Relaxed structures from a DFT study of InMe3 adsorbed on bare Ta(110)

They can include metastable forms and reference structures, such as a clean host or a free molecule. Learned potentials proposed many of the starting structures, and made any amorphous part.

A slab (C3H9InTa64), relaxed in r2SCAN+rVV10 with the first 32 atoms held:
77
Lattice="11.4097 0 0 -3.8032 10.7572 0 0 0 28" pbc="T T F"
Ta 0.951 1.345 5
Ta 3.803 1.345 5
Ta 6.656 1.345 5
Ta 9.508 1.345 5
Ta 0 4.034 5
Ta 2.852 4.034 5
Ta 5.705 4.034 5
Ta 8.557 4.034 5
Ta -0.951 6.723 5
Ta 1.902 6.723 5
Ta 4.754 6.723 5
Ta 7.606 6.723 5
Ta -1.902 9.412 5
Ta 0.951 9.412 5
Ta 3.803 9.412 5
Ta 6.656 9.412 5
Ta 0 0 7.329
Ta 2.852 0 7.329
Ta 5.705 0 7.329
Ta 8.557 0 7.329
Ta -0.951 2.689 7.329
Ta 1.902 2.689 7.329
Ta 4.754 2.689 7.329
Ta 7.606 2.689 7.329
Ta -1.902 5.379 7.329
Ta 0.951 5.379 7.329
Ta 3.803 5.379 7.329
Ta 6.656 5.379 7.329
Ta -2.852 8.068 7.329
Ta 0 8.068 7.329
Ta 2.852 8.068 7.329
Ta 5.705 8.068 7.329
Ta 0.951 1.337 9.627
Ta 3.798 1.343 9.631
Ta 9.504 1.349 9.643
Ta -0.009 4.035 9.641
Ta -0.939 6.728 9.648
Ta -1.903 9.403 9.636
Ta 0.957 9.415 9.65
Ta 3.814 9.404 9.648
Ta 6.672 9.425 9.595
Ta 6.65 1.353 9.653
Ta 2.861 4.036 9.682
Ta 8.558 4.035 9.664
Ta 5.713 4.054 9.678
Ta 1.909 6.729 9.655
Ta 4.76 6.709 9.671
Ta 7.605 6.728 9.659
Ta 1.892 2.652 11.849
Ta 4.743 2.734 11.815
Ta 5.73 8.122 11.824
Ta 5.701 0.017 11.892
Ta 8.553 0.007 11.901
Ta 7.671 2.636 11.875
Ta -0.91 2.654 11.895
Ta -1.848 5.371 11.866
Ta 0.933 5.409 11.85
Ta -0.019 8.107 11.899
Ta 2.856 8.092 11.899
Ta 8.551 8.056 11.894
Ta 7.612 10.736 11.879
Ta -0.952 10.756 11.877
Ta 3.777 5.406 12.236
Ta 6.692 5.43 12.197
H 7.613 4.432 13.851
H 2.477 4.809 13.883
C 6.846 5.061 14.428
C 3.39 5.196 14.448
In 5.184 6.938 14.361
H 3.803 4.308 14.936
H 6.25 4.335 14.983
H 7.474 5.621 15.127
H 2.943 5.835 15.213
C 5.213 7.384 16.464
H 4.336 7.975 16.724
H 6.109 7.955 16.7
H 5.21 6.457 17.037

A slab (C3H9InTa64), relaxed in r2SCAN+rVV10 with the first 32 atoms held:
77
Lattice="11.4097 0 0 -3.8032 10.7572 0 0 0 28" pbc="T T F"
Ta 0.951 1.345 5
Ta 3.803 1.345 5
Ta 6.656 1.345 5
Ta 9.508 1.345 5
Ta 0 4.034 5
Ta 2.852 4.034 5
Ta 5.705 4.034 5
Ta 8.557 4.034 5
Ta -0.951 6.723 5
Ta 1.902 6.723 5
Ta 4.754 6.723 5
Ta 7.606 6.723 5
Ta -1.902 9.412 5
Ta 0.951 9.412 5
Ta 3.803 9.412 5
Ta 6.656 9.412 5
Ta 0 0 7.329
Ta 2.852 0 7.329
Ta 5.705 0 7.329
Ta 8.557 0 7.329
Ta -0.951 2.689 7.329
Ta 1.902 2.689 7.329
Ta 4.754 2.689 7.329
Ta 7.606 2.689 7.329
Ta -1.902 5.379 7.329
Ta 0.951 5.379 7.329
Ta 3.803 5.379 7.329
Ta 6.656 5.379 7.329
Ta -2.852 8.068 7.329
Ta 0 8.068 7.329
Ta 2.852 8.068 7.329
Ta 5.705 8.068 7.329
Ta 0.952 1.34 9.637
Ta 6.644 1.338 9.647
Ta 9.495 1.354 9.648
Ta 2.841 4.013 9.628
Ta 8.56 4.047 9.647
Ta -0.947 6.724 9.639
Ta 4.77 6.741 9.629
Ta -1.905 9.415 9.627
Ta 0.952 9.409 9.639
Ta 6.661 9.413 9.637
Ta 3.806 1.348 9.659
Ta 0.001 4.03 9.662
Ta 5.696 4.04 9.713
Ta 1.904 6.722 9.653
Ta 7.604 6.72 9.659
Ta 3.807 9.412 9.662
Ta 2.839 0.006 11.838
Ta 7.586 2.704 11.81
Ta 3.77 5.401 11.814
Ta 8.547 8.079 11.838
Ta 0.001 -0.001 11.898
Ta -0.928 2.648 11.898
Ta 1.905 2.703 11.877
Ta -1.854 5.357 11.874
Ta 0.923 5.404 11.911
Ta -0.008 8.074 11.894
Ta 2.819 8.086 11.911
Ta 5.692 8.062 11.877
Ta 1.937 10.719 11.874
Ta 4.801 10.75 11.899
Ta 4.737 2.696 12.231
Ta 6.644 5.392 12.231
H 4.944 1.237 13.958
H 8.083 5.693 13.953
C 4.878 2.261 14.439
In 4.576 4.836 14.424
C 7.099 5.41 14.44
H 5.787 2.34 15.041
H 7.332 4.526 15.038
H 4.016 2.168 15.106
H 6.902 6.252 15.11
C 4.398 4.956 16.561
H 3.432 4.559 16.871
H 4.473 5.996 16.878
H 5.193 4.378 17.032

A slab (C3H9InTa64), relaxed in r2SCAN+rVV10 with the first 32 atoms held:
77
Lattice="11.4097 0 0 -3.8032 10.7572 0 0 0 28" pbc="T T F"
Ta 0.951 1.345 5
Ta 3.803 1.345 5
Ta 6.656 1.345 5
Ta 9.508 1.345 5
Ta 0 4.034 5
Ta 2.852 4.034 5
Ta 5.705 4.034 5
Ta 8.557 4.034 5
Ta -0.951 6.723 5
Ta 1.902 6.723 5
Ta 4.754 6.723 5
Ta 7.606 6.723 5
Ta -1.902 9.412 5
Ta 0.951 9.412 5
Ta 3.803 9.412 5
Ta 6.656 9.412 5
Ta 0 0 7.329
Ta 2.852 0 7.329
Ta 5.705 0 7.329
Ta 8.557 0 7.329
Ta -0.951 2.689 7.329
Ta 1.902 2.689 7.329
Ta 4.754 2.689 7.329
Ta 7.606 2.689 7.329
Ta -1.902 5.379 7.329
Ta 0.951 5.379 7.329
Ta 3.803 5.379 7.329
Ta 6.656 5.379 7.329
Ta -2.852 8.068 7.329
Ta 0 8.068 7.329
Ta 2.852 8.068 7.329
Ta 5.705 8.068 7.329
Ta 0.953 1.345 9.624
Ta 3.791 1.344 9.638
Ta 9.519 1.357 9.624
Ta -0.004 4.021 9.619
Ta 8.557 4.037 9.645
Ta -0.946 6.719 9.647
Ta 4.751 6.713 9.644
Ta 7.617 6.724 9.638
Ta 3.798 9.41 9.647
Ta 6.657 9.409 9.634
Ta 6.641 1.349 9.66
Ta 2.848 4.042 9.65
Ta 5.703 4.035 9.678
Ta 1.899 6.728 9.676
Ta -1.908 9.415 9.662
Ta 0.944 9.42 9.659
Ta 2.834 0.038 11.898
Ta 8.555 0.025 11.858
Ta -0.923 2.694 11.892
Ta 1.893 2.682 11.866
Ta 4.746 2.704 11.928
Ta 7.669 2.651 11.88
Ta 0.943 5.34 11.92
Ta -1.901 5.38 11.884
Ta 6.665 5.361 11.939
Ta 8.538 8.041 11.904
Ta -0.08 8.124 11.868
Ta 5.685 8.07 11.871
Ta 1.894 10.753 11.917
Ta 7.595 10.752 11.9
Ta 3.77 5.406 11.996
Ta 2.86 8.068 12.003
C 5.254 4.338 13.631
C 2.238 6.362 13.655
H 2.145 7.458 13.943
H 6.238 4.705 14.027
H 1.203 6.015 13.951
H 5.21 3.317 14.079
H 4.519 4.909 14.225
In 4.554 9.301 14.28
H 2.849 5.961 14.471
C 4.369 9.193 16.422
H 3.518 8.566 16.688
H 4.213 10.195 16.821
H 5.278 8.772 16.851

A slab (C3H9InTa64), relaxed in r2SCAN+rVV10 with the first 32 atoms held:
77
Lattice="11.4097 0 0 -3.8032 10.7572 0 0 0 28" pbc="T T F"
Ta 0.951 1.345 5
Ta 3.803 1.345 5
Ta 6.656 1.345 5
Ta 9.508 1.345 5
Ta 0 4.034 5
Ta 2.852 4.034 5
Ta 5.705 4.034 5
Ta 8.557 4.034 5
Ta -0.951 6.723 5
Ta 1.902 6.723 5
Ta 4.754 6.723 5
Ta 7.606 6.723 5
Ta -1.902 9.412 5
Ta 0.951 9.412 5
Ta 3.803 9.412 5
Ta 6.656 9.412 5
Ta 0 0 7.329
Ta 2.852 0 7.329
Ta 5.705 0 7.329
Ta 8.557 0 7.329
Ta -0.951 2.689 7.329
Ta 1.902 2.689 7.329
Ta 4.754 2.689 7.329
Ta 7.606 2.689 7.329
Ta -1.902 5.379 7.329
Ta 0.951 5.379 7.329
Ta 3.803 5.379 7.329
Ta 6.656 5.379 7.329
Ta -2.852 8.068 7.329
Ta 0 8.068 7.329
Ta 2.852 8.068 7.329
Ta 5.705 8.068 7.329
Ta 0.957 1.346 9.623
Ta 3.803 1.344 9.638
Ta 6.648 1.348 9.642
Ta 9.5 1.351 9.649
Ta -0.006 4.037 9.642
Ta 5.695 4.044 9.642
Ta -0.954 6.728 9.639
Ta 1.896 6.73 9.644
Ta 4.739 6.726 9.62
Ta 7.599 6.722 9.647
Ta -1.895 9.408 9.644
Ta 3.797 9.418 9.647
Ta 2.849 4.038 9.672
Ta 8.55 4.04 9.683
Ta 0.946 9.414 9.661
Ta 6.65 9.419 9.664
Ta -0.911 2.668 11.85
Ta 4.795 2.667 11.839
Ta 0.028 0.039 11.901
Ta 2.848 0.008 11.901
Ta 5.709 0.009 11.892
Ta 8.567 0.005 11.907
Ta 1.915 2.695 11.947
Ta 7.609 2.71 11.948
Ta -1.903 5.393 11.947
Ta 0.92 5.386 11.912
Ta 3.787 5.409 11.944
Ta 6.616 5.391 11.942
Ta -0.032 8.036 11.9
Ta 5.633 8.033 11.902
Ta 2.814 8.098 11.887
Ta 8.49 8.101 11.896
C 2.312 4.417 13.629
C 8.017 4.421 13.634
H 2.274 3.392 14.075
H 7.974 3.421 14.123
H 3.261 4.812 14.069
H 8.97 4.835 14.056
H 1.521 4.966 14.175
H 7.228 5.001 14.158
In 7.018 9.104 14.258
C 6.857 9.277 16.396
H 5.804 9.273 16.677
H 7.315 10.212 16.718
H 7.365 8.441 16.877

A slab (C3H9InTa64), relaxed in r2SCAN+rVV10 with the first 32 atoms held:
77
Lattice="11.4097 0 0 -3.8032 10.7572 0 0 0 28" pbc="T T F"
Ta 0.951 1.345 5
Ta 3.803 1.345 5
Ta 6.656 1.345 5
Ta 9.508 1.345 5
Ta 0 4.034 5
Ta 2.852 4.034 5
Ta 5.705 4.034 5
Ta 8.557 4.034 5
Ta -0.951 6.723 5
Ta 1.902 6.723 5
Ta 4.754 6.723 5
Ta 7.606 6.723 5
Ta -1.902 9.412 5
Ta 0.951 9.412 5
Ta 3.803 9.412 5
Ta 6.656 9.412 5
Ta 0 0 7.329
Ta 2.852 0 7.329
Ta 5.705 0 7.329
Ta 8.557 0 7.329
Ta -0.951 2.689 7.329
Ta 1.902 2.689 7.329
Ta 4.754 2.689 7.329
Ta 7.606 2.689 7.329
Ta -1.902 5.379 7.329
Ta 0.951 5.379 7.329
Ta 3.803 5.379 7.329
Ta 6.656 5.379 7.329
Ta -2.852 8.068 7.329
Ta 0 8.068 7.329
Ta 2.852 8.068 7.329
Ta 5.705 8.068 7.329
Ta 0.95 1.343 9.63
Ta 3.8 1.345 9.644
Ta 6.66 1.338 9.643
Ta 9.513 1.342 9.646
Ta 0.012 4.028 9.636
Ta 5.717 4.017 9.626
Ta 7.606 6.735 9.635
Ta -1.915 9.42 9.641
Ta 0.934 9.419 9.648
Ta 6.656 9.431 9.624
Ta 2.858 4.041 9.683
Ta 8.574 4.028 9.65
Ta -0.963 6.724 9.653
Ta 1.896 6.725 9.683
Ta 4.743 6.717 9.658
Ta 3.793 9.413 9.651
Ta 6.697 5.363 11.839
Ta 2.826 0.006 11.882
Ta 5.691 0.013 11.872
Ta 11.399 0.026 11.887
Ta 7.638 2.645 11.895
Ta -0.92 2.703 11.884
Ta 1.911 2.699 11.937
Ta 4.778 2.677 11.92
Ta 0.906 5.42 11.913
Ta 9.504 5.383 11.896
Ta -0.08 8.114 11.909
Ta 5.667 8.091 11.857
Ta 8.505 8.082 11.932
Ta 4.75 10.737 11.9
Ta 3.877 5.347 12.018
Ta 2.827 8.039 11.963
C 1.27 7.116 13.63
C 3.387 3.584 13.663
H 2.416 3.192 14.061
H 3.404 4.622 14.095
H 1.185 6.097 14.081
H 2.217 7.501 14.086
H 0.477 7.691 14.151
H 4.146 3.048 14.257
In 5.787 6.612 14.283
C 5.619 6.49 16.427
H 4.649 6.077 16.702
H 6.408 5.848 16.818
H 5.72 7.487 16.855

The free adsorbate (C3H9In), relaxed in r2SCAN+rVV10:
13
C3H9In
In 0.001 0.024 0.004
C -1.906 -0.747 -0.686
H -1.966 -1.822 -0.504
H -1.997 -0.593 -1.763
H -2.745 -0.258 -0.193
C 0.083 1.689 1.389
H -0.778 2.347 1.269
H 0.998 2.267 1.262
H 0.069 1.305 2.412
C 1.824 -0.918 -0.701
H 1.875 -1.944 -0.332
H 1.828 -0.963 -1.791
H 2.713 -0.385 -0.367

A slab (C3H9InTa64), relaxed in rev-vdW-DF2 with the first 32 atoms held:
77
Lattice="11.4314 0 0 -3.8105 10.7776 0 0 0 28.0532" pbc="T T F"
Ta 0.953 1.348 5.01
Ta 3.81 1.348 5.01
Ta 6.669 1.348 5.01
Ta 9.526 1.348 5.01
Ta 0 4.042 5.01
Ta 2.857 4.042 5.01
Ta 5.716 4.042 5.01
Ta 8.573 4.042 5.01
Ta -0.953 6.736 5.01
Ta 1.906 6.736 5.01
Ta 4.763 6.736 5.01
Ta 7.621 6.736 5.01
Ta -1.906 9.43 5.01
Ta 0.953 9.43 5.01
Ta 3.81 9.43 5.01
Ta 6.669 9.43 5.01
Ta 0 0 7.343
Ta 2.857 0 7.343
Ta 5.716 0 7.343
Ta 8.573 0 7.343
Ta -0.953 2.694 7.343
Ta 1.906 2.694 7.343
Ta 4.763 2.694 7.343
Ta 7.621 2.694 7.343
Ta -1.906 5.389 7.343
Ta 0.953 5.389 7.343
Ta 3.81 5.389 7.343
Ta 6.669 5.389 7.343
Ta -2.857 8.083 7.343
Ta 0 8.083 7.343
Ta 2.857 8.083 7.343
Ta 5.716 8.083 7.343
Ta 0.954 1.343 9.647
Ta 6.684 9.442 9.615
Ta 3.808 1.348 9.65
Ta 6.663 1.356 9.671
Ta 9.52 1.352 9.663
Ta -0.009 4.044 9.657
Ta 2.868 4.048 9.697
Ta 8.569 4.045 9.684
Ta 5.72 4.065 9.699
Ta -0.942 6.738 9.668
Ta 1.916 6.739 9.677
Ta 4.771 6.718 9.691
Ta 7.615 6.737 9.679
Ta -1.905 9.423 9.654
Ta 0.96 9.431 9.671
Ta 3.82 9.418 9.668
Ta 4.755 2.74 11.844
Ta 5.738 8.127 11.847
Ta 5.713 0.014 11.909
Ta 8.571 0.005 11.915
Ta 7.675 2.646 11.893
Ta -0.918 2.666 11.911
Ta 1.902 2.665 11.865
Ta -1.865 5.386 11.885
Ta 0.934 5.41 11.865
Ta -0.014 8.114 11.917
Ta 2.862 8.106 11.926
Ta 8.565 8.072 11.906
Ta -0.955 10.776 11.892
Ta 7.624 10.757 11.895
Ta 6.688 5.433 12.225
Ta 3.786 5.408 12.259
H 7.619 4.431 13.908
H 2.48 4.772 13.938
In 5.156 6.977 14.395
C 6.867 5.098 14.472
C 3.385 5.195 14.494
H 3.84 4.327 14.998
H 6.254 4.397 15.057
H 7.508 5.681 15.151
H 2.921 5.843 15.254
C 5.206 7.435 16.511
H 6.112 8.012 16.73
H 4.322 8.03 16.773
H 5.211 6.502 17.089

A slab (C3H9InTa64), relaxed in vdW-DF2 with the first 32 atoms held:
77
Lattice="11.7143 0 0 -3.9048 11.0444 0 0 0 28.7476" pbc="T T F"
Ta 0.976 1.381 5.134
Ta 3.905 1.381 5.134
Ta 6.834 1.381 5.134
Ta 9.762 1.381 5.134
Ta 0 4.142 5.134
Ta 2.928 4.142 5.134
Ta 5.857 4.142 5.134
Ta 8.786 4.142 5.134
Ta -0.976 6.902 5.134
Ta 1.953 6.902 5.134
Ta 4.881 6.902 5.134
Ta 7.809 6.902 5.134
Ta -1.953 9.663 5.134
Ta 0.976 9.663 5.134
Ta 3.905 9.663 5.134
Ta 6.834 9.663 5.134
Ta 0 0 7.525
Ta 2.928 0 7.525
Ta 5.857 0 7.525
Ta 8.786 0 7.525
Ta -0.976 2.761 7.525
Ta 1.953 2.761 7.525
Ta 4.881 2.761 7.525
Ta 7.809 2.761 7.525
Ta -1.953 5.523 7.525
Ta 0.976 5.523 7.525
Ta 3.905 5.523 7.525
Ta 6.834 5.523 7.525
Ta -2.928 8.283 7.525
Ta 0 8.283 7.525
Ta 2.928 8.283 7.525
Ta 5.857 8.283 7.525
Ta 0.975 1.382 9.887
Ta 3.904 1.385 9.893
Ta 6.836 1.377 9.898
Ta 9.766 1.376 9.914
Ta 0.007 4.136 9.894
Ta 2.943 4.131 9.897
Ta 5.872 4.139 9.936
Ta 8.803 4.135 9.906
Ta -0.974 6.888 9.908
Ta 1.956 6.899 9.941
Ta 4.884 6.895 9.898
Ta 7.803 6.892 9.921
Ta -1.951 9.67 9.89
Ta 0.979 9.665 9.897
Ta 3.903 9.665 9.898
Ta 6.829 9.674 9.9
Ta 2.923 0.045 12.186
Ta 1.987 2.746 12.176
Ta 7.872 2.711 12.202
Ta -0.934 2.755 12.196
Ta 4.897 2.777 12.244
Ta -1.915 5.5 12.201
Ta 0.954 5.52 12.241
Ta 3.885 5.534 12.211
Ta -0.063 8.327 12.161
Ta 5.878 8.253 12.199
Ta 8.784 8.274 12.197
Ta -3.887 11.034 12.211
Ta 1.97 11.017 12.171
Ta 4.874 11.011 12.2
Ta 6.827 5.478 12.31
Ta 2.909 8.31 12.252
C 6.52 3.554 14.078
C 2.569 6.463 14.059
H 5.582 3.131 14.492
H 6.563 4.567 14.525
H 1.618 6.081 14.482
H 2.619 7.5 14.456
H 7.324 2.99 14.58
H 3.356 5.921 14.609
In 7.245 7.608 14.712
C 7.503 7.377 16.919
H 7.244 6.357 17.203
H 8.544 7.58 17.167
H 6.853 8.083 17.432

A slab (C3H9InTa64), relaxed in rev-vdW-DF2 with the first 32 atoms held:
77
Lattice="11.4314 0 0 -3.8105 10.7776 0 0 0 28.0532" pbc="T T F"
Ta 0.953 1.348 5.01
Ta 3.81 1.348 5.01
Ta 6.669 1.348 5.01
Ta 9.526 1.348 5.01
Ta 0 4.042 5.01
Ta 2.857 4.042 5.01
Ta 5.716 4.042 5.01
Ta 8.573 4.042 5.01
Ta -0.953 6.736 5.01
Ta 1.906 6.736 5.01
Ta 4.763 6.736 5.01
Ta 7.621 6.736 5.01
Ta -1.906 9.43 5.01
Ta 0.953 9.43 5.01
Ta 3.81 9.43 5.01
Ta 6.669 9.43 5.01
Ta 0 0 7.343
Ta 2.857 0 7.343
Ta 5.716 0 7.343
Ta 8.573 0 7.343
Ta -0.953 2.694 7.343
Ta 1.906 2.694 7.343
Ta 4.763 2.694 7.343
Ta 7.621 2.694 7.343
Ta -1.906 5.389 7.343
Ta 0.953 5.389 7.343
Ta 3.81 5.389 7.343
Ta 6.669 5.389 7.343
Ta -2.857 8.083 7.343
Ta 0 8.083 7.343
Ta 2.857 8.083 7.343
Ta 5.716 8.083 7.343
Ta 0.961 1.348 9.639
Ta 4.752 6.736 9.639
Ta 3.81 1.346 9.658
Ta 6.666 1.348 9.659
Ta 9.519 1.352 9.669
Ta -0.007 4.045 9.663
Ta 2.856 4.045 9.69
Ta 8.569 4.046 9.702
Ta 5.707 4.051 9.662
Ta -0.955 6.738 9.658
Ta 1.901 6.742 9.662
Ta 7.617 6.736 9.667
Ta -1.898 9.423 9.663
Ta 0.951 9.431 9.678
Ta 3.806 9.433 9.665
Ta 6.665 9.435 9.684
Ta 0.035 0.04 11.918
Ta 2.858 0.004 11.914
Ta 5.73 0.007 11.907
Ta 8.586 0.001 11.926
Ta -0.911 2.675 11.873
Ta 4.805 2.675 11.861
Ta 0.919 5.401 11.924
Ta 5.646 8.042 11.922
Ta -0.033 8.052 11.916
Ta 2.819 8.108 11.904
Ta 8.509 8.114 11.924
Ta 1.934 2.698 11.962
Ta 7.64 2.708 11.966
Ta -1.905 5.395 11.967
Ta 3.8 5.406 11.962
Ta 6.628 5.402 11.95
C 2.29 4.439 13.655
C 8.007 4.442 13.663
H 2.238 3.412 14.113
H 3.235 4.845 14.11
H 8.958 4.865 14.098
H 7.955 3.434 14.153
H 1.479 5.003 14.177
H 7.2 5.027 14.175
In 6.996 9.162 14.286
C 6.843 9.33 16.445
H 6.804 10.392 16.716
H 5.927 8.829 16.781
H 7.717 8.86 16.912

A slab (C3H9InTa64), relaxed in vdW-DF2 with the first 32 atoms held:
77
Lattice="11.7143 0 0 -3.9048 11.0444 0 0 0 28.7476" pbc="T T F"
Ta 0.976 1.381 5.134
Ta 3.905 1.381 5.134
Ta 6.834 1.381 5.134
Ta 9.762 1.381 5.134
Ta 0 4.142 5.134
Ta 2.928 4.142 5.134
Ta 5.857 4.142 5.134
Ta 8.786 4.142 5.134
Ta -0.976 6.902 5.134
Ta 1.953 6.902 5.134
Ta 4.881 6.902 5.134
Ta 7.809 6.902 5.134
Ta -1.953 9.663 5.134
Ta 0.976 9.663 5.134
Ta 3.905 9.663 5.134
Ta 6.834 9.663 5.134
Ta 0 0 7.525
Ta 2.928 0 7.525
Ta 5.857 0 7.525
Ta 8.786 0 7.525
Ta -0.976 2.761 7.525
Ta 1.953 2.761 7.525
Ta 4.881 2.761 7.525
Ta 7.809 2.761 7.525
Ta -1.953 5.523 7.525
Ta 0.976 5.523 7.525
Ta 3.905 5.523 7.525
Ta 6.834 5.523 7.525
Ta -2.928 8.283 7.525
Ta 0 8.283 7.525
Ta 2.928 8.283 7.525
Ta 5.857 8.283 7.525
Ta 0.985 1.382 9.883
Ta 3.902 1.379 9.891
Ta 6.832 1.384 9.899
Ta 9.754 1.383 9.903
Ta -0.005 4.147 9.897
Ta 2.927 4.146 9.935
Ta 8.781 4.147 9.945
Ta 5.85 4.154 9.895
Ta -0.981 6.904 9.897
Ta 1.946 6.908 9.9
Ta 4.87 6.903 9.881
Ta 7.803 6.901 9.904
Ta -1.946 9.659 9.901
Ta 0.973 9.663 9.918
Ta 3.902 9.668 9.902
Ta 6.829 9.667 9.929
Ta -0.934 2.738 12.144
Ta 4.925 2.738 12.136
Ta 0.037 0.044 12.219
Ta 2.931 0.014 12.199
Ta 5.875 0.01 12.193
Ta 8.791 0.011 12.206
Ta 0.938 5.532 12.21
Ta 6.79 5.528 12.234
Ta -0.046 8.239 12.2
Ta 5.778 8.229 12.224
Ta 2.885 8.316 12.184
Ta 8.716 8.32 12.213
Ta 1.981 2.762 12.257
Ta 7.829 2.774 12.256
Ta -1.943 5.541 12.256
Ta 3.904 5.55 12.254
C 2.309 4.574 14.056
C 8.167 4.576 14.064
H 2.266 3.551 14.484
H 8.13 3.567 14.518
H 3.254 4.98 14.474
H 9.115 4.998 14.463
H 1.514 5.127 14.582
H 7.374 5.143 14.583
In 7.282 9.311 14.665
C 7.025 9.549 16.871
H 6.036 9.965 17.058
H 7.793 10.226 17.242
H 7.119 8.576 17.352
